Relaxed structures from a DFT study of a regular O atom near the interface of amorphous SiO2 on amorphous InGaZnO4 (model 2)

They can include metastable forms and reference structures, such as a clean host or a free molecule. Learned potentials proposed many of the starting structures, and made any amorphous part.

A reaction's end (Ga20HIn20O150Si35Zn20, charge +1), relaxed in r2SCAN:
246
Lattice="11 0 0 0 11 0 0 0 26.7144" pbc="T T T"
In 8.415 5.796 0.098
In -0.001 9.03 0.061
Zn 9.04 1.155 0.232
O 7.001 1.453 0.153
O 3.524 9.048 0.15
O 7.263 3.955 0.533
Zn 10.736 3.514 0.606
O 6.719 6.913 0.747
O 6.795 9.486 0.911
Zn 5.902 0.182 0.978
O 9.75 10.538 0.996
Ga 2.549 10.516 1.1
Zn 2.665 7.556 1.235
O 9.73 7.793 1.281
Zn 2.367 2.548 1.71
O 3.958 6.238 1.699
O 4.234 0.044 1.791
O 9.556 2.408 1.798
O 1.443 9.172 1.812
O 1.029 4.071 2.009
O 9.083 5.323 2.104
O 1.629 0.848 2.152
In 8.489 9.217 2.259
Zn 10.57 0.714 2.443
Zn 10.706 6.553 2.355
In 7.896 3.432 2.577
In 5.724 6.654 2.592
O 1.482 6.828 2.949
O 3.528 3.317 2.975
In 2.833 5.236 3.186
O 6.605 1.992 3.353
O 7.467 7.635 3.465
Ga 4.559 10.253 3.457
O 8.937 10.797 3.543
Ga 1.623 8.585 3.635
O 6.752 5.061 3.65
O 3.526 8.749 3.719
In 0.051 3.59 3.772
Ga 8.491 5.978 3.841
O 6.356 10.175 3.769
Zn 4.821 2.386 4.013
Zn 1.917 0.814 4.243
O 0.164 1.625 4.257
Ga 7.362 0.654 4.412
O 9.145 4.059 4.405
O 4.438 6.249 4.431
O 10.058 6.739 4.438
O 3.852 0.621 4.48
O 0.913 10 4.625
Zn 10.088 0.086 5.146
O 1.53 4.624 5.078
Zn 6.874 8.674 5.119
Ga 5.733 5.137 5.334
Ga 3.708 7.706 5.458
O 8.619 1.321 5.645
O 4.572 3.628 5.606
O 1.78 7.765 5.558
O 5.016 9.002 5.979
Ga 2.761 3.595 6.115
In 0.246 6.315 6.111
O 8.283 9.556 6.133
O 6.154 0.957 6.23
O 6.653 6.733 6.158
O 2.369 1.776 6.3
In 9.017 3.225 6.396
O 7.042 4.227 6.418
In 4.279 0.071 6.497
Ga 1.08 9.456 6.471
O 10.966 10.942 6.938
O 3.952 6.669 7.049
O 9.556 5.285 7.132
Zn 6.121 2.683 7.234
Zn 7.829 0.368 7.276
Ga 7.742 5.787 7.342
O 2.676 9.878 7.269
Ga 0.879 1.456 7.406
O 10.861 2.98 7.417
Zn 5.55 7.737 7.489
O 10.867 8.3 7.482
Ga 9.057 8.836 7.593
O 2.771 4.091 7.881
O 8.02 2.256 8.121
O 1.045 6.086 8.214
Ga 2.942 5.915 8.353
O 8.275 7.376 8.409
O 4.412 0.594 8.584
Zn 10.963 4.488 8.62
Zn 3.314 2.479 8.844
O 8.35 10.113 8.807
O 5.374 3.058 8.975
O 1.637 1.417 9.093
O 7.166 5.255 9.088
O 5.411 8.69 9.077
In 3.545 9.69 9.159
Ga 0.634 7.776 9.264
O 2.551 7.757 9.585
Ga 8.577 2.692 9.791
O 4.087 5.707 9.836
Ga 5.609 4.641 9.88
Ga 8.714 6.15 9.85
Zn 9.81 10.58 10.027
O 0.429 9.522 10.066
O 9.927 1.507 10.195
O 9.478 4.37 10.158
In 7.045 8.951 10.283
In 5.262 1.321 10.396
O 10.395 6.952 10.395
Ga 0.664 2.007 10.508
O 3.672 2.617 10.83
O 1.041 3.817 10.858
O 7.316 2.136 11.07
Ga 3.646 7.087 11.126
O 3.479 10.573 11.053
O 7.881 7.119 11.203
O 6.082 10.606 11.319
Ga 2.761 3.924 11.633
O 8.721 9.73 11.56
O 5.838 4.745 11.728
In 1.553 10.103 11.714
Zn 10.625 4.749 11.883
O 5.257 7.849 11.868
O 0.882 1.078 12.069
O 2.915 5.701 12.253
In 9.643 7.93 12.288
O 2.679 8.277 12.315
In 7.636 0.406 12.416
Zn 6.814 3.36 12.595
In 6.622 6.409 12.736
In 4.398 9.655 12.743
O 10.719 6.248 13.114
Zn 1.452 7.048 13.181
O 0.271 9.045 13.292
O 2.651 3.393 13.406
O 6.149 1.817 13.462
O 8.033 4.62 13.505
O 10.385 3.415 13.585
O 8.127 7.491 13.848
O 2.378 10.539 13.796
O 8.91 0.818 13.896
In 1.046 2.039 13.853
O 5.579 10.464 14.221
In 3.443 5.072 14.268
O 5.264 6.203 14.412
Si 9.15 3.964 14.462
Si 1.094 9.855 14.471
Si 5.594 0.993 14.748
H 10.364 5.79 14.853
O 0.115 0.061 14.986
Si 9.478 0.002 15.135
O 2.123 6.474 15.116
O 4.141 1.533 15.232
O 8.899 9.508 15.228
Si 8.11 8.123 15.33
O 9.903 5.188 15.53
O 8.466 3.074 15.595
O 3.989 8.228 15.574
O 1.637 2.503 15.713
Si 5.263 7.234 15.698
O 1.398 8.902 15.734
O 6.567 8.147 15.814
O 6.597 1.226 16.022
Si 3.16 2.42 16.14
Si 2.494 7.766 16.051
O 3.883 3.987 16.159
O 9.147 0.721 16.537
Si 7.992 1.84 16.547
O 8.879 7.29 16.484
O 5.057 6.243 16.959
Si 9.414 5.913 17.07
Si 4.647 4.755 17.43
O 2.541 7.541 17.632
O 3.163 1.949 17.668
O 5.953 3.942 17.834
O 8.321 4.984 17.756
O 7.944 2.39 18.061
O 10.59 6.197 18.115
O 0.752 0.779 18.401
Si 7.42 3.842 18.506
O 3.642 4.812 18.661
Si 2.018 1.769 18.79
O 1.394 3.187 19.248
Si 2.587 7.932 19.205
O 9.874 9.771 19.245
O 3.008 9.463 19.472
Si 10.861 0.048 19.561
Si 10.867 6.558 19.709
O 1.136 7.538 19.78
O 2.894 1.089 19.972
O 3.656 7.038 19.998
O 7.413 3.985 20.101
Si 3.792 5.447 20.158
O 9.931 1.134 20.345
O 9.674 7.421 20.393
O 0.11 5.142 20.464
Si 2.567 10.614 20.54
Si 9.286 8.991 20.594
O 0.969 10.505 20.625
Si 1.248 3.987 20.651
O 5.248 5.23 20.741
O 2.633 4.75 21.028
O 7.697 9.047 20.956
Si 6.513 4.48 21.375
Si 9.396 0.588 21.788
O 0.97 2.867 21.778
O 9.827 9.975 21.822
O 7.773 0.538 21.872
O 3.197 10.502 21.992
O 5.931 3.244 22.233
Si 7.24 10.015 22.214
O 7.342 5.514 22.259
O 5.649 9.875 22.307
O 10.037 1.512 22.94
Si 4.415 10.623 23.026
Si 0.458 2.266 23.183
O 4.91 1.116 23.373
O 9.62 5 23.4
O 8.83 7.424 23.369
Si 8.268 5.902 23.529
Si 5.348 2.643 23.604
O 7.847 9.747 23.701
O 1.389 1.222 24.022
O 3.991 3.381 24.166
O 0.47 3.486 24.224
O 0.942 6.013 24.276
Si 8.874 8.687 24.386
O 3.907 9.937 24.386
Si 10.779 4.903 24.499
O 6.496 2.833 24.745
O 3.212 7.37 24.793
O 10.312 9.195 24.84
O 7.565 5.657 24.932
Si 2.062 6.384 25.386
Si 4.003 8.67 25.375
O 5.582 8.322 25.455
Si 1.223 1.273 25.652
Si 3.487 3.534 25.697
O 8.161 8.206 25.791
O 2.774 4.97 25.895
O 10.238 4.915 26.05
O 10.803 1.835 26.198
O 2.402 2.372 26.236
O 1.549 10.813 26.258
Si 6.392 2.916 26.367
Si 6.739 8.258 26.55
O 1.307 7.148 26.595
O 4.783 3.187 26.655

A reaction's end (Ga20HIn20O150Si35Zn20, charge +1), relaxed in HSE06:
246
Lattice="11 0 0 0 11 0 0 0 26.7144" pbc="T T T"
O 6.963 1.404 0.123
In 8.357 5.695 0.051
In 0.008 9.039 0.069
O 3.539 9.065 0.122
Zn 9.024 1.142 0.198
O 7.239 3.897 0.524
Zn 10.716 3.508 0.61
O 6.735 6.872 0.735
Zn 5.881 0.101 0.923
O 6.82 9.438 0.912
O 9.757 10.55 0.982
Ga 2.555 10.535 1.093
Zn 2.691 7.577 1.221
O 9.79 7.85 1.336
O 9.508 2.392 1.748
Zn 2.348 2.587 1.715
O 3.989 6.273 1.722
O 4.239 0.024 1.795
O 1.474 9.183 1.804
O 0.987 4.082 2.023
O 1.642 0.869 2.14
O 9.059 5.329 2.061
Zn 10.733 6.531 2.324
In 8.522 9.228 2.257
Zn 10.567 0.75 2.416
In 7.908 3.43 2.583
In 5.756 6.662 2.594
O 1.508 6.839 2.946
O 3.506 3.353 2.988
In 2.871 5.279 3.205
O 6.61 2.029 3.385
O 7.478 7.647 3.459
Ga 4.558 10.274 3.474
O 8.933 10.807 3.534
Ga 1.636 8.597 3.628
O 6.769 5.08 3.652
O 3.529 8.773 3.741
In 0.092 3.621 3.823
Ga 8.506 5.987 3.802
O 6.351 10.196 3.786
Zn 4.811 2.412 4.017
Zn 1.914 0.815 4.23
O 0.166 1.646 4.228
Ga 7.37 0.666 4.396
O 9.161 4.049 4.375
O 4.455 6.276 4.438
O 10.081 6.701 4.413
O 3.852 0.638 4.497
O 0.921 10.007 4.618
Zn 10.096 0.115 5.134
O 1.545 4.653 5.094
Zn 6.877 8.69 5.121
Ga 5.75 5.158 5.333
Ga 3.71 7.728 5.465
O 8.609 1.329 5.64
O 4.577 3.669 5.601
O 1.778 7.785 5.559
O 5.019 9.019 5.989
Ga 2.777 3.628 6.131
In 0.253 6.347 6.103
O 8.286 9.563 6.141
O 6.646 6.736 6.172
O 6.145 0.972 6.263
O 2.367 1.819 6.303
In 9.004 3.232 6.373
O 7.055 4.236 6.415
In 4.287 0.083 6.513
Ga 1.093 9.482 6.468
O 10.99 10.972 6.918
O 9.557 5.301 7.092
O 3.93 6.705 7.059
Zn 7.826 0.374 7.27
Zn 6.137 2.701 7.252
Ga 7.75 5.796 7.339
O 2.687 9.897 7.279
Ga 0.88 1.491 7.399
O 10.842 2.998 7.383
Zn 5.538 7.748 7.497
O 10.874 8.332 7.482
Ga 9.061 8.844 7.594
O 2.786 4.124 7.891
O 8.033 2.271 8.125
O 1.031 6.105 8.206
Ga 2.931 5.947 8.365
O 8.293 7.375 8.391
O 4.397 0.61 8.604
Zn 10.91 4.522 8.568
O 8.353 10.112 8.81
Zn 3.302 2.508 8.866
O 5.382 3.081 8.99
O 1.615 1.47 9.093
O 7.157 5.285 9.082
O 5.417 8.714 9.083
In 3.551 9.696 9.167
Ga 0.621 7.794 9.266
O 2.535 7.764 9.589
Ga 8.58 2.7 9.796
O 4.093 5.74 9.838
Ga 5.607 4.669 9.885
Ga 8.695 6.178 9.855
Zn 9.797 10.589 10.045
O 9.47 4.39 10.142
O 0.419 9.534 10.079
O 9.922 1.517 10.218
In 7.039 8.992 10.282
In 5.276 1.353 10.382
O 10.367 6.985 10.391
Ga 0.657 2.007 10.532
O 3.694 2.636 10.847
O 1.035 3.797 10.924
O 7.321 2.149 11.078
Ga 3.622 7.086 11.141
O 3.449 10.542 11.059
O 7.852 7.153 11.198
O 6.071 10.639 11.303
O 8.695 9.741 11.569
Ga 2.753 3.905 11.672
O 5.868 4.769 11.726
In 1.533 10.09 11.726
Zn 10.604 4.742 11.891
O 5.219 7.863 11.889
O 0.891 1.073 12.087
O 2.923 5.685 12.269
In 9.617 7.936 12.29
O 2.646 8.263 12.32
In 7.612 0.416 12.421
Zn 6.814 3.373 12.61
In 6.59 6.443 12.73
In 4.363 9.655 12.744
O 10.69 6.254 13.097
Zn 1.428 7.035 13.189
O 0.246 9.041 13.293
O 2.654 3.393 13.444
O 6.151 1.819 13.471
O 8.034 4.598 13.547
O 10.378 3.391 13.611
O 8.097 7.495 13.846
O 2.358 10.515 13.802
O 8.867 0.754 13.924
In 1.044 2.039 13.865
O 5.545 10.469 14.199
In 3.438 5.075 14.284
O 5.252 6.204 14.419
Si 9.147 3.933 14.489
Si 1.071 9.841 14.474
Si 5.585 0.988 14.745
H 10.36 5.757 14.896
O 0.094 0.042 14.995
O 2.117 6.467 15.117
O 4.141 1.538 15.236
Si 9.463 10.958 15.157
Si 8.09 8.095 15.34
O 8.922 9.452 15.272
O 8.477 3.033 15.62
O 9.911 5.15 15.559
O 3.976 8.22 15.581
O 1.636 2.473 15.723
Si 5.249 7.231 15.704
O 1.381 8.884 15.73
O 6.548 8.149 15.817
O 6.588 1.195 16.018
Si 3.158 2.413 16.146
Si 2.482 7.759 16.051
O 3.868 3.985 16.17
O 8.818 7.219 16.485
O 9.125 0.675 16.556
Si 7.979 1.799 16.556
O 5.045 6.237 16.96
Si 9.408 5.878 17.088
Si 4.652 4.746 17.429
O 2.528 7.528 17.627
O 3.171 1.941 17.672
O 5.97 3.941 17.795
O 8.359 4.922 17.792
O 7.911 2.34 18.07
O 10.584 6.209 18.114
O 0.766 0.776 18.409
Si 7.412 3.801 18.504
O 3.674 4.794 18.679
Si 2.033 1.759 18.796
Si 2.59 7.922 19.195
O 9.89 9.769 19.242
O 1.415 3.178 19.256
O 3.01 9.452 19.451
Si 10.876 0.041 19.563
Si 10.873 6.555 19.706
O 1.147 7.525 19.78
O 2.909 1.073 19.971
O 3.665 7.035 19.983
O 7.375 3.948 20.093
Si 3.801 5.449 20.165
O 9.945 1.126 20.342
O 0.116 5.135 20.447
O 9.691 7.423 20.393
Si 2.58 10.596 20.528
Si 1.256 3.989 20.648
Si 9.303 8.991 20.586
O 0.984 10.496 20.621
O 5.245 5.246 20.773
O 7.718 9.046 20.946
O 2.632 4.761 21.027
Si 6.509 4.471 21.371
Si 9.412 0.584 21.783
O 0.977 2.878 21.779
O 9.841 9.973 21.813
O 7.794 0.529 21.876
O 3.22 10.461 21.97
O 5.928 3.244 22.236
O 7.374 5.498 22.222
Si 7.268 10.006 22.211
O 5.68 9.871 22.296
O 10.05 1.513 22.929
Si 4.435 10.606 23.001
Si 0.463 2.271 23.179
O 4.898 1.108 23.338
O 9.632 4.998 23.394
O 8.836 7.408 23.362
Si 8.276 5.889 23.503
Si 5.336 2.629 23.591
O 7.871 9.728 23.697
O 1.391 1.23 24.017
O 3.983 3.365 24.153
O 0.47 3.487 24.221
O 0.948 6.008 24.283
Si 8.889 8.662 24.385
O 3.946 9.921 24.364
Si 10.783 4.903 24.497
O 6.476 2.801 24.737
O 3.223 7.369 24.778
O 7.545 5.628 24.885
O 10.319 9.167 24.852
Si 2.076 6.387 25.377
Si 4.022 8.661 25.36
O 5.596 8.298 25.464
Si 1.221 1.286 25.644
Si 3.483 3.532 25.68
O 8.177 8.165 25.783
O 2.798 4.978 25.88
O 10.223 4.911 26.038
O 10.801 1.838 26.183
O 2.387 2.393 26.227
O 1.559 10.833 26.253
Si 6.365 2.866 26.356
Si 6.762 8.218 26.545
O 4.767 3.166 26.64
O 1.333 7.15 26.588
